Relaxed structures from a DFT study of the etch step (*Si)GeHCl2 → *SiH + GeCl2(g) (GeCl2 leaving) on Si(111), with one H on each top Si atom

They can include metastable forms, forms that only their symmetry keeps from distorting, and reference structures, such as a clean host or a free molecule. Many lattices were held, and may come from another functional. Learned potentials proposed many of the starting structures, and made any amorphous part.

A slab (2 Cl, 1 Ge, 18 H and 54 Si atoms), relaxed in r2SCAN+rVV10 with the first 27 atoms held:
75
Lattice="11.531 0 0 -5.7655 9.9861 0 0 0 27.5" pbc="T T F"
H 1.922 1.11 6
H 5.765 1.11 6
H 9.609 1.11 6
H 0 4.438 6
H 3.844 4.438 6
H 7.687 4.438 6
H -1.922 7.767 6
H 1.922 7.767 6
H 5.766 7.767 6
Si 1.922 1.11 7.496
Si 5.765 1.11 7.496
Si 9.609 1.11 7.496
Si 0 4.438 7.496
Si 3.844 4.438 7.496
Si 7.687 4.438 7.496
Si -1.922 7.767 7.496
Si 1.922 7.767 7.496
Si 5.766 7.767 7.496
Si 0 0 8.28
Si 3.844 0 8.28
Si 7.687 0 8.28
Si -1.922 3.329 8.28
Si 1.922 3.329 8.28
Si 5.766 3.329 8.28
Si -3.844 6.657 8.28
Si 0 6.657 8.28
Si 3.844 6.657 8.28
Si -0.001 0.002 10.627
Si 3.844 0.002 10.628
Si 7.688 0.003 10.628
Si 1.923 3.325 10.632
Si 5.765 3.325 10.632
Si 9.609 3.326 10.627
Si -3.845 6.659 10.621
Si 0.003 6.659 10.622
Si 3.844 6.657 10.63
Si 0.001 2.219 11.42
Si 3.844 2.218 11.429
Si 7.688 2.219 11.423
Si 1.922 5.545 11.413
Si 5.768 5.545 11.412
Si -1.92 5.551 11.388
Si -3.844 8.876 11.406
Si 0.002 8.877 11.407
Si 3.844 8.877 11.414
Si -1.92 5.555 13.723
Si 0.001 2.22 13.773
Si 3.845 2.197 13.791
Si 7.689 2.22 13.776
Si 1.907 5.552 13.768
Si 5.786 5.552 13.765
Si -3.839 8.874 13.751
Si -0.001 8.877 13.753
Si 3.846 8.879 13.765
Si 1.913 1.095 14.54
Si 5.778 1.096 14.543
Si 9.612 1.11 14.533
Si -0.021 4.443 14.521
Si 3.846 4.439 14.486
Si 7.713 4.444 14.522
Si -1.919 7.762 14.512
Si 1.921 7.773 14.523
Si 5.771 7.772 14.521
H 1.908 1.049 16.03
H 5.782 1.046 16.032
H 9.613 1.109 16.027
H -0.083 4.481 16.009
H 7.772 4.483 16.01
H -1.919 7.748 16.007
H 1.915 7.772 16.019
H 5.778 7.771 16.017
Ge 3.845 4.589 16.868
H 3.851 5.978 17.51
Cl 2.121 3.582 17.706
Cl 5.558 3.565 17.709

A slab (2 Cl, 1 Ge, 18 H and 54 Si atoms), relaxed in r2SCAN+rVV10 with the first 27 atoms held:
75
Lattice="11.531 0 0 -5.7655 9.9861 0 0 0 27.5" pbc="T T F"
H 1.922 1.11 6
H 5.765 1.11 6
H 9.609 1.11 6
H 0 4.438 6
H 3.844 4.438 6
H 7.687 4.438 6
H -1.922 7.767 6
H 1.922 7.767 6
H 5.766 7.767 6
Si 1.922 1.11 7.496
Si 5.765 1.11 7.496
Si 9.609 1.11 7.496
Si 0 4.438 7.496
Si 3.844 4.438 7.496
Si 7.687 4.438 7.496
Si -1.922 7.767 7.496
Si 1.922 7.767 7.496
Si 5.766 7.767 7.496
Si 0 0 8.28
Si 3.844 0 8.28
Si 7.687 0 8.28
Si -1.922 3.329 8.28
Si 1.922 3.329 8.28
Si 5.766 3.329 8.28
Si -3.844 6.657 8.28
Si 0 6.657 8.28
Si 3.844 6.657 8.28
Si 0.001 -0.001 10.625
Si 7.687 0 10.626
Si -1.921 3.329 10.627
Si 1.92 3.331 10.629
Si 5.769 3.33 10.628
Si -3.843 6.657 10.629
Si 0.001 6.657 10.63
Si 3.843 6.656 10.632
Si -1.921 9.979 10.623
Si 0 2.217 11.411
Si 3.845 2.213 11.392
Si 7.69 2.218 11.412
Si -1.921 5.547 11.415
Si 1.923 5.547 11.428
Si 5.767 5.549 11.422
Si -3.843 8.876 11.413
Si 0.002 8.876 11.414
Si 3.845 8.877 11.409
Si 3.846 2.194 13.736
Si -0.001 2.219 13.759
Si 7.692 2.22 13.76
Si -1.921 5.548 13.765
Si 1.903 5.559 13.792
Si 5.789 5.561 13.782
Si -3.841 8.875 13.762
Si 0.001 8.873 13.764
Si 3.845 8.879 13.756
Si 3.849 4.424 14.436
Si 1.921 1.109 14.52
Si 5.773 1.108 14.518
Si 9.612 1.107 14.523
Si -0.011 4.429 14.539
Si 7.7 4.431 14.539
Si -1.92 7.766 14.529
Si 1.928 7.782 14.54
Si 5.765 7.784 14.536
H 1.938 1.124 16.016
H 5.756 1.122 16.013
H 9.612 1.106 16.017
H 3.864 4.32 15.969
H -0.031 4.411 16.031
H 7.71 4.42 16.032
H -1.922 7.768 16.023
H 1.93 7.808 16.031
H 5.767 7.812 16.026
Ge 3.847 4.169 17.971
Cl 2.127 5.557 18.068
Cl 5.506 5.623 18.118
